Relaxed surfaces of YMgO (Cmce)

Miller indices refer to the conventional cell with roughly a = 15.9 Å, b = 5.7 Å, c = 5.7 Å. A slab's termination, or an adsorbate's site, needn't be the most stable one. Unless it was free, the lattice is the bulk crystal's, which may come from another functional.

A (710) slab (20 Mg, 20 O and 20 Y atoms), relaxed in r2SCAN with the first 28 atoms held:
60
Lattice="5.6501 0 0 0 21.2476 0 0 0 27.94" pbc="T T F"
Mg 1.84 4.604 11.615
Y 2.825 17.879 11.658
Y 0 11.884 11.849
Mg 4.666 3.912 11.892
O 1.413 13.577 12.277
O 4.238 13.572 12.279
Mg 0.985 1.99 12.664
Y 0 15.265 12.708
Mg 3.81 1.298 12.942
Y 2.825 9.271 12.898
O 1.413 10.963 13.327
O 4.238 10.958 13.329
Mg 1.84 20.624 13.714
Y 2.825 12.651 13.758
Y 0 6.657 13.948
Mg 4.666 19.932 13.992
O 1.413 8.349 14.377
O 4.238 8.345 14.379
Y 0 10.037 14.807
Mg 0.985 18.01 14.764
Y 2.825 4.043 14.998
Mg 3.81 17.318 15.042
O 1.413 5.735 15.427
O 4.238 5.731 15.428
Mg 1.84 15.396 15.813
Y 2.825 7.423 15.857
Y 0 1.429 16.047
Mg 4.666 14.704 16.091
Y 0.017 1.223 7.764
O 1.359 2.847 8.191
O 4.335 2.847 8.205
Y 0.023 4.344 8.818
Y 2.833 19.828 8.775
O 1.419 0.202 9.119
O 4.251 0.2 9.115
Y 2.841 2.012 9.546
Y 0.001 17.149 9.782
O 1.416 18.799 10.124
O 4.245 18.8 10.129
Mg 0.81 7.624 10.597
Y 0.008 20.53 10.645
Mg 3.691 6.662 10.665
Y 2.825 14.504 10.85
O 1.415 16.168 11.152
O 4.232 16.166 11.15
O 1.42 3.143 16.471
O 4.229 3.142 16.482
Y 2.827 20.314 16.829
Y 0 4.803 16.872
Mg 3.58 12.239 16.982
Mg 0.776 12.658 17.125
O 1.484 0.54 17.396
O 4.173 0.535 17.402
Y 2.826 2.191 17.891
Mg 2.036 10.013 17.934
Mg 4.884 10.194 18.56
Mg 0.555 7.532 18.775
Mg 3.395 7.693 19.496
Mg 2.008 5.054 19.683
Mg 4.801 5.016 20.092

A (512) slab (24 Mg, 24 O and 24 Y atoms), relaxed in r2SCAN:
72
Lattice="10.1269 0 0 0.0185 12.6042 0 0 0 27.2747" pbc="T T F"
Mg 2.385 1.811 7.538
O 7.252 2.847 7.756
Y 8.425 4.551 8.103
Mg 1.765 4.596 8.224
Y 5.287 3.616 8.553
O 6.58 5.379 8.615
O 6.367 11.889 8.732
Y 7.575 1.042 8.896
Mg 1.072 12.144 9.003
Mg 0.647 6.994 9.396
O 5.574 8.277 9.645
Y 4.441 12.581 9.573
O 5.664 1.801 9.731
Mg 0.488 2.348 9.828
Y 6.741 10.063 9.827
Mg 0.105 9.719 10.287
Y 6.081 6.348 10.509
Y 3.628 8.779 10.524
O 4.909 4.359 10.61
O 4.79 10.688 10.661
Mg 9.7 4.804 11.154
Mg 9.389 12.237 11.415
Y 2.963 4.999 11.484
O 4.115 6.903 11.587
O 4.131 0.597 11.693
Y 5.335 2.494 11.826
Mg 9.026 7.508 11.817
Mg 8.737 2.333 12.24
Y 2.156 1.229 12.53
O 3.366 3.119 12.635
O 3.35 9.415 12.644
Y 4.554 11.307 12.801
Mg 8.092 10.015 12.955
Mg 7.734 4.87 13.419
Y 1.389 10.067 13.546
O 2.627 5.648 13.614
Y 3.829 7.521 13.729
O 2.591 11.94 13.661
Mg 7.592 0.114 13.856
Mg 7.253 7.573 14.32
Y 0.664 6.28 14.473
O 1.833 1.865 14.639
O 1.868 8.173 14.631
Y 3.044 3.755 14.745
Mg 6.589 2.65 15.035
Y 9.991 2.49 15.448
Mg 6.319 10.08 15.458
O 1.068 4.387 15.582
O 1.103 10.685 15.688
Y 2.255 12.589 15.791
Mg 5.956 5.351 15.859
Mg 5.627 0.179 16.121
O 0.427 6.9 16.614
O 0.29 0.624 16.665
Y 1.59 8.808 16.751
Y 9.264 11.239 16.766
Mg 5.113 7.869 16.988
Mg 4.711 2.636 17.447
Y 8.603 7.525 17.448
O 9.662 3.183 17.543
O 9.771 9.311 17.63
Y 0.777 5.007 17.702
Mg 4.571 10.594 17.878
Mg 4.146 5.444 18.272
Y 7.751 3.942 18.379
O 8.977 5.699 18.543
Y 10.039 1.368 18.722
O 8.765 12.209 18.66
Mg 3.435 0.387 19.051
Y 6.901 0.432 19.172
O 8.074 2.137 19.519
Mg 2.814 3.173 19.737

A (512) slab (36 Mg, 36 O and 36 Y atoms), relaxed in r2SCAN:
108
Lattice="10.1269 0 0 0.0185 12.6042 0 0 0 33.1983" pbc="T T F"
Mg 2.57 2.071 7.43
O 7.363 2.894 7.844
Mg 2.11 4.919 7.924
Y 8.534 4.596 8.203
Y 5.392 3.675 8.614
O 6.695 5.423 8.723
O 6.425 11.911 8.801
Y 7.636 1.069 8.968
Mg 1.044 0.115 9.09
Mg 0.8 7.04 9.37
Y 4.481 12.595 9.601
Mg 0.845 2.948 9.743
O 5.683 8.292 9.744
Mg 0.498 9.982 9.697
O 5.699 1.819 9.763
Y 6.815 10.1 9.926
Y 6.169 6.365 10.625
Y 3.714 8.768 10.564
O 4.972 4.385 10.677
O 4.831 10.705 10.705
Mg 9.591 5.207 11.339
Mg 9.447 12.054 11.436
Y 3.003 5.016 11.522
Mg 9.295 8.13 11.58
O 4.148 0.609 11.714
O 4.165 6.907 11.655
Mg 9.009 2.422 11.843
Y 5.358 2.505 11.863
Y 2.169 1.246 12.531
O 3.386 3.13 12.682
O 3.366 9.414 12.674
Y 4.561 11.312 12.838
Mg 7.942 10.219 13.266
Mg 7.738 4.499 13.526
Y 1.39 10.054 13.513
Mg 7.665 0.513 13.592
O 2.608 5.643 13.653
O 2.584 11.946 13.662
Mg 7.475 7.429 13.81
Y 3.803 7.524 13.791
Y 0.623 6.271 14.482
O 1.81 1.865 14.649
O 1.816 8.157 14.635
Y 3.015 3.758 14.795
Mg 6.332 2.623 15.301
Y 9.95 2.495 15.457
Mg 6.151 9.498 15.546
O 1.024 4.384 15.62
Mg 6.064 5.569 15.645
O 1.038 10.68 15.628
Y 2.234 12.575 15.781
Mg 5.892 12.453 15.871
Y 9.174 11.312 16.441
O 0.228 0.596 16.593
O 0.252 6.898 16.605
Y 1.452 8.785 16.757
Mg 4.733 7.645 17.327
Y 8.391 7.523 17.417
Mg 4.543 1.924 17.553
O 9.583 3.11 17.579
O 9.587 9.418 17.57
Y 0.657 4.999 17.741
Mg 4.474 10.6 17.653
Mg 4.275 4.871 17.897
Y 7.592 3.736 18.403
O 8.797 5.628 18.549
O 8.809 11.941 18.563
Y 9.984 1.223 18.716
Mg 3.132 0.065 19.388
Y 6.822 12.574 19.407
O 7.999 1.85 19.546
O 8.041 8.152 19.536
Mg 2.942 6.98 19.607
Mg 2.869 2.994 19.673
Y 9.235 10.044 19.685
Mg 2.683 9.879 19.933
Y 6.064 8.786 20.36
O 7.221 4.364 20.517
O 7.26 10.684 20.524
Y 8.438 6.248 20.667
Y 5.249 4.989 21.335
Mg 1.598 5.072 21.356
O 6.442 0.587 21.544
O 6.459 6.885 21.484
Mg 1.331 11.968 21.618
Y 7.604 2.477 21.676
Mg 1.179 8.043 21.762
Mg 1.016 2.287 21.859
O 5.635 3.108 22.521
O 5.794 9.392 22.493
Y 4.438 1.129 22.573
Y 6.912 11.33 22.634
Y 3.81 9.998 23.272
O 4.908 5.675 23.435
Mg 9.762 4.546 23.455
Mg 10.127 10.116 23.501
O 4.942 11.806 23.454
Y 6.145 7.503 23.597
Mg 9.807 0.453 23.828
Mg 9.563 7.378 24.108
Y 2.971 6.425 24.23
O 4.2 8.186 24.398
O 3.912 2.071 24.475
Y 5.215 3.818 24.584
Y 2.073 2.897 24.995
Mg 8.497 2.575 25.275
O 3.244 4.599 25.355
Mg 8.037 5.422 25.768

A (601) slab (20 Mg, 20 O and 20 Y atoms), relaxed in r2SCAN:
60
Lattice="5.6335 0 0 -2.8167 18.7084 0 0 0 26.7292" pbc="T T F"
Y -2.578 17.439 7.699
Mg 3.566 4.895 7.764
Mg 0.881 6.446 7.959
O -1.246 15.798 8.105
O 1.716 15.804 8.096
Mg 3.903 7.965 8.202
Y 3.046 14.304 8.697
Y 3.069 1.45 8.891
Mg 1.153 9.205 9.048
O -1.171 18.438 9.047
O 1.648 18.438 9.06
Y 0.24 16.637 9.449
Mg 3.976 10.656 9.738
Y 0.167 3.926 10.054
O 1.607 2.215 10.341
O 4.433 2.173 10.431
Mg 1.322 11.809 10.46
Y 0.238 0.477 10.682
Y 2.902 6.494 11.156
Mg -1.121 13.19 11.431
O 4.35 4.785 11.508
O 1.55 4.767 11.561
Y 2.984 3.072 11.924
Mg 1.592 14.434 11.852
Mg -1.61 16.042 12.301
Y -0.003 9.062 12.441
O 4.271 7.317 12.723
O 1.462 7.351 12.668
Mg 1.217 17.201 12.926
Y 0.101 5.632 13.047
Y 2.716 11.493 13.683
Mg -1.217 18.633 13.804
O -1.454 9.808 14.006
O 1.355 9.774 14.061
Y 2.819 8.063 14.288
Mg 4.427 1.083 14.428
Y -0.167 14.053 14.805
Mg 1.225 2.691 14.878
O -1.533 12.34 15.221
O 1.267 12.358 15.169
Mg 3.938 3.935 15.298
Y -0.085 10.63 15.573
Y 2.579 16.648 16.048
Mg 1.495 5.316 16.27
O -1.616 14.952 16.298
O 1.209 14.91 16.388
Y 2.65 13.199 16.675
Mg 4.474 6.469 16.991
Y 2.576 0.488 17.281
Mg 1.664 7.92 17.682
O -1.648 17.395 17.669
O 1.171 17.395 17.682
Y -0.252 15.675 17.839
Y -0.229 2.821 18.032
Mg -1.087 9.16 18.527
O 1.101 1.321 18.633
O 4.062 1.327 18.624
Mg 1.936 10.678 18.771
Mg -0.749 12.229 18.965
Y 2.578 18.394 19.03

A (601) slab (32 Mg, 32 O and 32 Y atoms), relaxed in r2SCAN:
96
Lattice="5.6335 0 0 -2.8167 18.7084 0 0 0 33.9031" pbc="T T F"
Mg 5.057 3.523 6.982
Y 2.661 17.848 7.695
Mg 2.126 5.18 7.785
Mg -0.846 6.681 8.044
O 1.353 16.149 8.031
O -1.617 16.168 8.006
Mg 1.729 8.266 8.428
Y 2.704 14.646 8.56
Y 2.692 1.739 8.922
O 1.279 0.005 9.093
Mg -1.172 9.589 9.088
O 1.265 18.69 9.139
Y -0.139 16.907 9.419
Mg 1.718 11.101 9.835
Y -0.078 4.132 10.189
O 1.31 2.413 10.512
O 4.112 2.432 10.469
Mg -1.209 12.29 10.51
Y 5.508 0.721 10.728
Y 2.777 6.629 11.238
Mg 1.153 13.831 11.391
O 4.153 4.944 11.706
O 1.351 4.951 11.679
Mg -1.667 15.05 11.884
Y 2.738 3.237 12.046
Y -0.024 9.22 12.369
Mg 1.498 16.603 12.597
O 1.372 7.508 12.738
O 4.195 7.517 12.728
Y -0.051 5.823 13.187
Mg -1.192 17.889 13.245
Y 2.808 11.728 13.569
O -1.423 10.017 13.912
O 1.392 10.022 13.901
Mg 4.183 0.594 13.995
Y 2.793 8.322 14.278
Mg 1.12 1.986 14.742
Y -0.009 14.224 14.783
O -1.42 12.517 15.111
O 1.396 12.514 15.112
Mg 4.096 3.328 15.334
Y -0.011 10.818 15.459
Mg 1.627 4.862 16.018
Y 2.815 16.715 16.018
O -1.416 15.005 16.333
O 1.403 15.011 16.321
Mg 4.401 6.111 16.596
Y 2.8 13.307 16.655
Y 2.833 0.467 17.248
Mg 1.233 7.663 17.307
O -1.4 17.477 17.57
O 1.413 17.471 17.583
Mg 4.006 8.911 17.885
Y 0.002 15.767 17.885
Y 0.011 2.956 18.444
Mg 1.538 10.445 18.569
O 1.42 1.257 18.792
O 4.238 1.26 18.791
Y 2.826 18.258 19.12
Mg -1.12 11.787 19.161
Y 2.84 5.452 19.626
Mg 1.451 13.18 19.908
O 1.423 3.757 19.991
O 4.241 3.752 20.002
Y 2.826 2.046 20.334
Y 0.051 7.95 20.717
Mg -1.625 14.593 20.658
O 1.438 6.256 21.175
O 4.261 6.265 21.165
Mg 1.318 15.879 21.306
Y 0.024 4.553 21.534
Y 2.896 10.537 21.858
Mg -1.15 17.432 22.019
O 1.481 8.83 22.197
O 4.282 8.822 22.224
Mg 1.664 18.651 22.512
Y 2.857 7.144 22.665
Y 0.125 13.053 23.175
Mg 1.209 1.484 23.393
O 1.522 11.341 23.435
O -1.31 11.361 23.391
Y 0.078 9.642 23.714
Mg 3.915 2.672 24.068
Y 2.956 15.575 24.485
Mg 1.172 4.185 24.815
O -1.279 13.768 24.81
O 1.552 13.792 24.764
Y 2.941 12.034 24.981
Y 0.113 17.836 25.343
Mg 3.905 5.508 25.475
Mg 0.846 7.093 25.859
O -1.199 16.314 25.898
O 1.464 16.334 25.872
Mg 3.507 8.593 26.118
Y 0.156 14.634 26.208
Mg 0.577 10.25 26.921

A (312) slab (20 Mg, 20 O and 20 Y atoms), relaxed in r2SCAN:
60
Lattice="10.1269 0 0 -3.8408 10.9248 0 0 0 26.9415" pbc="T T F"
O 2.21 6.936 7.803
Y 0.332 6.034 7.898
Mg 3.832 0.24 8.543
Mg 6.919 5.528 8.543
Mg -1.483 8.625 8.684
Mg 5.599 2.689 8.766
Y 2.582 8.825 8.821
O 1.352 4.559 8.88
O 4.466 9.83 8.993
Y 3.353 5.434 9.062
Y 8.651 0.808 9.984
O 0.386 1.836 10.133
O 3.686 7.373 10.075
Y 5.639 8.436 10.237
Mg -1.512 6.409 10.847
Y 0.874 3.8 10.873
Mg 5.363 0.633 11.015
Mg 7.176 3.792 11.068
O 2.894 4.907 11.159
Mg 0.128 8.828 11.204
Y 1.652 0.52 11.311
O 5.97 10.368 11.259
Y 3.214 6.868 12.198
O 2.068 2.477 12.305
O 5.168 7.953 12.361
Y 4.022 3.508 12.487
Mg 7.03 1.585 13.292
Y 5.53 9.932 13.38
O 1.237 0.051 13.477
O 4.397 5.49 13.464
Mg -0.009 6.667 13.459
Mg 1.803 9.799 13.482
Mg 8.731 3.956 13.649
Y 6.391 6.534 13.562
Y 1.612 2.034 14.455
O 3.567 3.065 14.637
O 6.753 8.513 14.581
Y -1.42 9.598 14.743
Y 3.982 5.022 15.631
O 5.951 6.098 15.682
Mg 1.666 7.638 15.737
O 2.74 0.634 15.783
Mg 8.585 1.749 15.874
Mg 0.272 4.908 15.926
Y 4.761 1.741 16.069
Mg 3.306 10.057 16.094
Y 6.281 8.03 16.705
O 5.248 3.706 16.809
O -1.892 9.093 16.867
Y 7.111 4.734 16.957
Y 2.282 0.108 17.879
O 7.455 6.636 17.948
O 4.282 0.982 18.062
Y -0.788 7.641 18.12
Mg 0.036 2.853 18.175
Mg 3.277 7.841 18.257
Mg 8.843 0.013 18.398
Mg 1.803 5.301 18.399
Y 1.462 10.432 19.043
O -0.416 9.53 19.139

A (312) slab (32 Mg, 32 O and 32 Y atoms), relaxed in r2SCAN:
96
Lattice="10.1269 0 0 -3.8408 10.9248 0 0 0 33.7756" pbc="T T F"
O 2.311 6.874 7.787
Y 0.427 5.986 7.859
Mg 3.805 0.054 8.442
Mg 6.956 5.468 8.393
Mg -1.571 8.464 8.488
Mg 5.589 2.568 8.595
Y 2.67 8.764 8.801
O 1.424 4.511 8.869
O 4.545 9.77 8.994
Y 3.429 5.377 9.063
Y 8.713 0.745 9.982
O 0.445 1.777 10.132
O 3.756 7.317 10.08
Y 5.707 8.376 10.251
Mg -1.55 6.29 10.759
Mg 5.349 0.616 10.867
Y 0.931 3.748 10.854
Mg 7.115 3.712 10.915
Mg 0.095 8.74 11.006
O 2.95 4.857 11.159
Y 1.704 0.464 11.324
O 6.029 10.308 11.269
Y 3.267 6.821 12.204
O 2.103 2.427 12.311
O 5.233 7.89 12.38
Y 4.063 3.457 12.48
Mg 7.035 1.514 13.119
Mg -0.034 6.646 13.274
Mg 1.777 9.773 13.3
Y 5.58 9.871 13.39
Mg 8.704 3.904 13.494
O 4.448 5.436 13.481
O -2.559 10.919 13.496
Y 6.429 6.486 13.623
Y 1.639 1.977 14.462
O 3.611 3.02 14.622
O 6.796 8.463 14.627
Y -1.365 9.528 14.764
Mg 1.667 7.585 15.475
Y 3.988 4.992 15.621
O 2.838 0.58 15.749
Mg 8.507 1.705 15.674
Mg 0.253 4.959 15.718
O 5.971 6.041 15.76
Y 4.819 1.614 15.878
Mg 3.256 9.946 15.953
Y 6.334 8.022 16.761
O 5.194 3.588 16.872
O -1.815 9.078 16.904
Y 7.172 4.644 17.015
Mg 0.123 2.72 17.823
Y 2.401 0.127 17.898
O 4.382 1.161 18.026
O 7.535 6.625 18.016
Mg 8.84 0.036 18.102
Mg 3.126 7.707 18.057
Y -0.609 7.674 18.155
Mg 1.712 5.081 18.3
Y 4.744 3.138 19.012
O 6.71 4.203 19.149
O -0.232 9.646 19.154
Y 1.741 10.689 19.314
Y 7.077 6.18 20.153
O 5.939 1.747 20.28
O -1.069 7.23 20.295
Mg 4.802 8.761 20.282
Y 7.926 2.795 20.386
Mg 1.603 2.893 20.476
Mg 3.413 6.02 20.501
Mg 0.185 0.227 20.657
Y -0.683 9.209 21.296
O 8.273 4.776 21.396
O 1.276 10.239 21.464
Y 0.112 5.845 21.571
Y 5.516 1.278 22.451
O 7.477 2.358 22.506
O 0.429 7.809 22.617
Mg 3.284 3.926 22.77
Mg 1.871 1.126 22.908
Y 2.448 8.918 22.921
Mg 6.391 8.954 22.861
Mg 4.929 6.376 23.016
Y 7.799 4.29 23.524
O 2.934 10.889 23.643
O -0.377 5.349 23.696
Y 8.634 0.996 23.794
Y -0.049 7.289 24.712
O 8.961 2.896 24.782
O 1.955 8.155 24.906
Y 0.71 3.902 24.974
Mg -2.209 10.098 25.181
Mg 3.415 1.687 25.334
Mg 4.95 4.202 25.287
Mg 6.55 7.198 25.383
Y 2.953 6.68 25.917
O 1.068 5.792 25.989

A (712) slab (28 Mg, 28 O and 28 Y atoms), relaxed in r2SCAN with the first 28 atoms held:
84
Lattice="12.6042 0 0 5.0209 11.8666 0 0 0 27.2042" pbc="T T F"
Y 7.583 0.656 11.572
O 5.689 1.812 11.918
O 11.996 1.813 11.916
Y 10.101 2.969 12.262
Y 16.388 11.582 12.415
Mg 7.468 7.115 12.482
Mg 13.103 6.866 12.705
O 3.171 0.871 12.76
O 9.478 0.873 12.759
Mg 4.566 6.744 12.814
Mg 10.202 6.495 13.037
Y 1.281 2.028 13.104
Y 7.568 10.642 13.257
O 5.674 11.797 13.603
O 11.981 11.799 13.601
Y 5.065 1.088 13.947
Y 11.353 9.701 14.1
Mg 2.432 5.234 14.167
Mg 8.068 4.985 14.39
O 9.463 10.858 14.444
O 15.761 10.857 14.445
Mg 12.135 4.863 14.499
Mg 5.166 4.615 14.722
Y 8.85 0.148 14.789
Y 15.137 8.761 14.942
O 6.945 9.918 15.286
O 13.243 9.916 15.288
Y 5.051 11.074 15.632
Mg 10.241 0.903 7.625
Mg 7.087 1.108 7.84
O 5.902 6.527 7.782
Y 5.234 4.458 8.261
Y 4.137 7.573 8.275
O 3.405 5.629 8.512
O 9.509 5.614 8.665
Y 7.699 6.752 9.002
Mg 14.04 10.468 8.979
Y 8.867 3.564 9.111
Mg 17.084 10.906 9.051
Mg 10.577 10.699 9.174
O 13.145 4.575 9.416
Mg 7.489 10.502 9.386
O 6.995 4.704 9.498
Y 11.373 5.74 9.794
Y 12.59 2.511 9.896
O 4.455 3.629 10.138
O 10.729 3.682 10.276
Y 2.474 4.855 10.354
Y 3.818 1.553 10.744
Mg 12.325 8.947 10.865
O 1.927 2.691 10.984
Mg 5.625 8.84 10.977
O 8.196 2.758 11.096
Mg 9.428 8.81 11.092
Mg 15.199 8.506 11.209
Y 6.295 3.903 11.464
Y 6.339 7.826 15.74
Mg 10.039 3.223 15.995
Mg 3.206 2.92 16.113
O 4.437 8.971 16.109
Mg 7.009 2.89 16.227
O 10.707 9.038 16.22
Mg 12.913 2.783 16.339
Y 8.816 10.177 16.46
Y 10.16 6.874 16.85
O 14.51 8.047 16.928
O 8.179 8.101 17.066
Y 12.648 9.218 17.308
Y 13.865 5.989 17.41
O 5.639 7.025 17.707
Mg 5.145 1.227 17.818
O 12.093 7.155 17.788
Mg 2.057 1.031 18.03
Y 3.767 8.165 18.094
Mg 8.155 0.823 18.154
Mg 11.198 1.262 18.225
Y 4.934 4.978 18.202
O 3.124 6.115 18.539
O 9.229 6.101 18.692
Y 8.497 4.156 18.929
Y 7.4 7.272 18.943
O 6.732 5.203 19.422
Mg 5.547 10.621 19.364
Mg 14.997 10.826 19.58

A (821) slab (28 Mg, 28 O and 28 Y atoms), relaxed in r2SCAN with the first 36 atoms held:
84
Lattice="12.6265 0 0 -1.2864 12.8207 0 0 0 27.4325" pbc="T T F"
Y 7.555 0.239 11.577
Y 5.012 9.807 11.638
O 4.377 11.931 11.998
O 10.691 11.931 11.998
Mg 2.412 5.631 12.085
Mg 7.959 5.931 12.321
Y 11.34 1.23 12.355
Y 8.797 10.798 12.416
Mg -0.449 6.097 12.451
Mg 5.098 6.398 12.687
O 3.133 0.098 12.774
O 9.447 0.098 12.774
Y 2.499 2.222 13.134
Y -0.044 11.789 13.195
O 0.607 1.092 13.555
O 6.92 1.092 13.555
Mg 9.982 7.613 13.642
Y 6.284 3.213 13.912
Mg 2.903 7.914 13.878
Mg 7.121 8.08 14.008
Y 3.741 12.78 13.973
Mg 0.042 8.38 14.244
O 4.39 2.08 14.331
O 10.703 2.08 14.331
Y 10.069 4.204 14.691
Y 8.812 0.951 14.752
O 1.864 3.075 15.112
O 8.177 3.075 15.112
Mg 4.926 9.596 15.199
Mg 10.473 9.896 15.434
Y -0.03 1.942 15.53
Y 1.227 5.195 15.469
Mg 2.065 10.062 15.565
Mg 7.612 10.363 15.801
O 5.647 4.063 15.888
O 11.96 4.063 15.888
Mg 9.446 12.589 7.685
Mg 8.058 0.7 8.235
Mg 0.357 1.268 8.812
O 8.312 7.94 8.966
Mg 10.317 2.419 9.147
Mg 5.491 1.818 9.162
Y 7.598 10.035 9.298
Mg 2.753 2.569 9.646
Y 6.569 6.926 9.571
O -0.634 8.943 9.754
O 5.835 8.852 9.787
Y 10.163 7.838 10.113
Y 11.325 11.015 10.065
Mg 7.644 3.523 10.276
Mg 0.281 3.961 10.47
O 9.454 9.913 10.487
O 3.043 9.963 10.595
Y 2.508 12.049 10.823
Mg 4.837 4.14 10.894
Y 1.224 8.876 10.922
O 0.583 10.978 11.216
O 6.926 10.964 11.197
Mg 10.153 4.488 11.266
Y 5.03 6.179 16.21
Y 3.793 2.893 16.285
O 3.131 5.012 16.705
O 9.419 5.087 16.687
Mg -0.126 11.641 16.84
Y 7.542 3.935 17.049
Mg 5.47 12.162 17.035
Y 8.871 7.289 17.192
Mg 9.572 12.093 17.283
O 0.608 5.912 17.521
O 6.907 6.045 17.525
Mg 2.573 12.438 17.474
Y 0.003 8.088 17.727
Y 11.255 4.928 17.809
O 4.355 7.029 18.186
O 10.807 7.001 18.174
Y 3.629 9.157 18.426
Mg 8.919 1.162 18.482
Y 2.512 5.945 18.586
Mg 5.847 1.577 18.822
O 1.85 7.983 18.896
O 7.967 8.203 18.987
Y 7.181 10.16 19.046
Y 6.205 7.041 19.338
O 5.446 9.084 19.634

A (510) slab (16 Mg, 16 O and 16 Y atoms), relaxed in r2SCAN with the first 18 atoms held:
48
Lattice="5.6501 0 0 0 16.1569 0 0 0 26.0422" pbc="T T F"
Mg 1.84 5.433 11.125
Mg 4.666 4.783 11.49
Y 2.825 10.227 11.791
O 1.413 11.961 11.996
O 4.238 11.957 11.999
Y 2.825 13.691 12.204
Mg 0.985 2.978 12.505
Mg 3.81 2.328 12.871
Y 0 7.772 13.172
O 1.413 9.506 13.377
O 4.238 9.502 13.379
Y 0 11.235 13.584
Mg 1.84 0.523 13.886
Mg 4.666 16.03 14.251
Y 2.825 5.317 14.552
O 4.238 7.046 14.76
O 1.413 7.051 14.757
Y 2.825 8.78 14.965
Y 5.632 1.507 7.706
O 1.335 3.17 7.927
O 4.309 3.184 7.949
Y 0.01 4.738 8.352
Mg 2.015 11.073 8.379
Mg 4.763 9.851 8.701
O 4.2 0.645 9.141
Y 2.763 15.097 9.065
O 1.381 0.657 9.168
Y 2.813 2.498 9.372
Mg 1.257 8.053 9.462
Mg 4.051 7.286 10.073
Y 5.638 12.648 10.436
O 1.383 14.421 10.62
O 4.214 14.385 10.553
Y 5.606 16.146 10.812
Mg 1.04 14.253 15.304
Mg 3.789 13.205 15.897
Y 0.076 2.764 16.009
O 4.282 4.555 16.098
O 1.45 4.604 16.188
Y 0.014 6.302 16.307
Mg 1.016 11.825 16.917
Y 2.902 0.587 17.07
O 1.574 2.137 17.457
O 4.244 2.134 17.467
Y 2.921 3.861 17.647
Mg 3.772 10.603 17.677
Mg 0.733 9.101 18.044
Mg 3.408 7.538 18.437

A (513) slab (28 Mg, 28 O and 28 Y atoms), relaxed in r2SCAN:
84
Lattice="10.1269 0 0 -2.2739 15.9961 0 0 0 25.9582" pbc="T T F"
Mg 0.417 12.91 7.634
Mg 1.541 15.597 7.694
Y 4.131 13.217 7.941
Y 0.256 5.131 7.971
O 2.137 6.037 7.996
O 6.031 14.094 8
Mg 5.668 1.792 8.397
Mg 6.879 4.59 8.53
O 1.294 3.551 8.741
O 5.187 11.59 8.689
Y 3.301 4.381 9.019
Y 7.186 12.437 8.981
Mg -0.01 10.348 9.134
Y 2.468 7.728 9.313
Mg 8.763 7.744 9.283
Y 6.364 15.767 9.334
O 4.351 8.672 9.547
O 0.392 0.714 9.575
Mg 3.015 15.399 10.241
O 3.631 6.136 10.31
Mg 1.674 12.565 10.276
O 7.546 14.157 10.297
Y -0.617 15.228 10.527
Y 0.843 2.541 10.628
Y 5.586 7.211 10.589
Y 4.784 10.534 10.559
Mg 7.203 2.587 10.814
Mg 8.579 5.185 10.902
O 2.862 3.571 11.027
O 6.79 11.57 10.985
O 2.06 1.002 11.803
O 5.958 9.02 11.821
Mg 1.44 10.046 11.843
Mg 0.149 7.347 11.878
Y 4.017 2.007 12.106
Y 7.939 9.989 12.061
Y 3.186 5.367 12.344
Y 7.117 13.368 12.317
Mg 3.491 13.385 12.416
Mg 7.046 0.031 12.57
O 5.153 6.436 12.631
O -1.033 14.416 12.585
O 8.335 11.801 13.327
Mg 8.716 2.209 13.388
O 4.394 3.82 13.373
Mg -0.13 4.852 13.542
Y 6.37 4.869 13.641
Y 0.175 12.87 13.614
Y 1.617 0.234 13.852
Y 5.549 8.248 13.897
Mg 1.921 8.191 14.116
O 7.53 9.217 14.138
Mg 3.211 10.89 14.08
O 3.575 1.238 14.156
O 0.499 14.666 14.931
O 6.697 6.666 14.973
Mg 4.908 13.052 15.057
Mg 6.284 15.65 15.144
Y 2.518 15.695 15.331
Y 3.978 3.009 15.431
Y 8.703 7.703 15.399
Y 7.902 11.026 15.369
O -0.271 12.101 15.648
Mg 0.346 2.837 15.717
O 5.942 4.079 15.661
Mg 1.687 5.671 15.682
O 5.243 1.526 16.383
O -0.991 9.564 16.411
Y 7.123 2.47 16.624
Y 0.893 10.508 16.645
Mg 4.725 10.493 16.676
Mg 3.371 7.889 16.824
Y 0.06 13.856 16.94
Y 6.302 5.799 16.977
O 2.067 14.686 17.217
O 8.3 6.646 17.269
Mg 6.609 13.646 17.429
Mg -0.033 0.448 17.561
O 7.456 4.142 17.958
Y 9.357 5.019 18.017
O 1.224 12.2 17.962
Y 3.104 13.105 17.987
Mg 1.82 2.639 18.264
Mg 2.944 5.326 18.325

A (401) slab (16 Mg, 16 O and 16 Y atoms), relaxed in r2SCAN:
48
Lattice="5.6335 0 0 -2.8167 13.7982 0 0 0 27.1393" pbc="T T F"
Mg 4.933 2.144 7.432
Mg 2.02 3.599 7.869
Y 2.7 12.209 7.948
O -1.57 10.481 7.951
O 1.393 10.466 7.96
Y 2.745 8.896 8.181
Mg 4.55 5.182 8.386
Y 2.755 0.696 9.507
Y -0.089 10.946 9.472
O -1.487 12.784 9.488
Mg 1.719 5.982 9.608
O 1.324 12.739 9.556
Mg -0.998 7.297 10.608
Y -0.021 3.054 11.036
O 1.352 1.276 11.127
O 4.188 1.284 11.1
Y 2.758 13.335 11.184
Mg 1.644 8.426 11.382
Mg -1.588 9.805 12.354
O 1.39 3.565 12.703
O 4.215 3.556 12.71
Y 2.787 1.827 12.767
Y 2.817 5.296 12.762
Mg 1.215 10.843 13.097
Mg -1.215 12.293 14.042
Y 0 4.042 14.378
O 1.427 5.772 14.436
O 4.235 5.782 14.43
Y 0.03 7.51 14.372
Mg 1.588 13.331 14.785
Mg 1.172 0.911 15.758
O -1.371 8.053 16.04
O 1.465 8.062 16.013
Y 2.875 9.801 15.956
Y 2.838 6.284 16.103
Mg 3.814 2.041 16.531
Mg 1.098 3.355 17.531
Y 0.062 8.641 17.633
O -1.324 10.397 17.584
O 1.487 10.352 17.651
Y 0.089 12.19 17.667
Mg 3.9 4.155 18.754
Y 0.072 0.441 18.958
Y 2.933 10.927 19.192
O -1.393 12.67 19.18
O 1.57 12.655 19.188
Mg 0.797 5.739 19.27
Mg 3.517 7.193 19.708
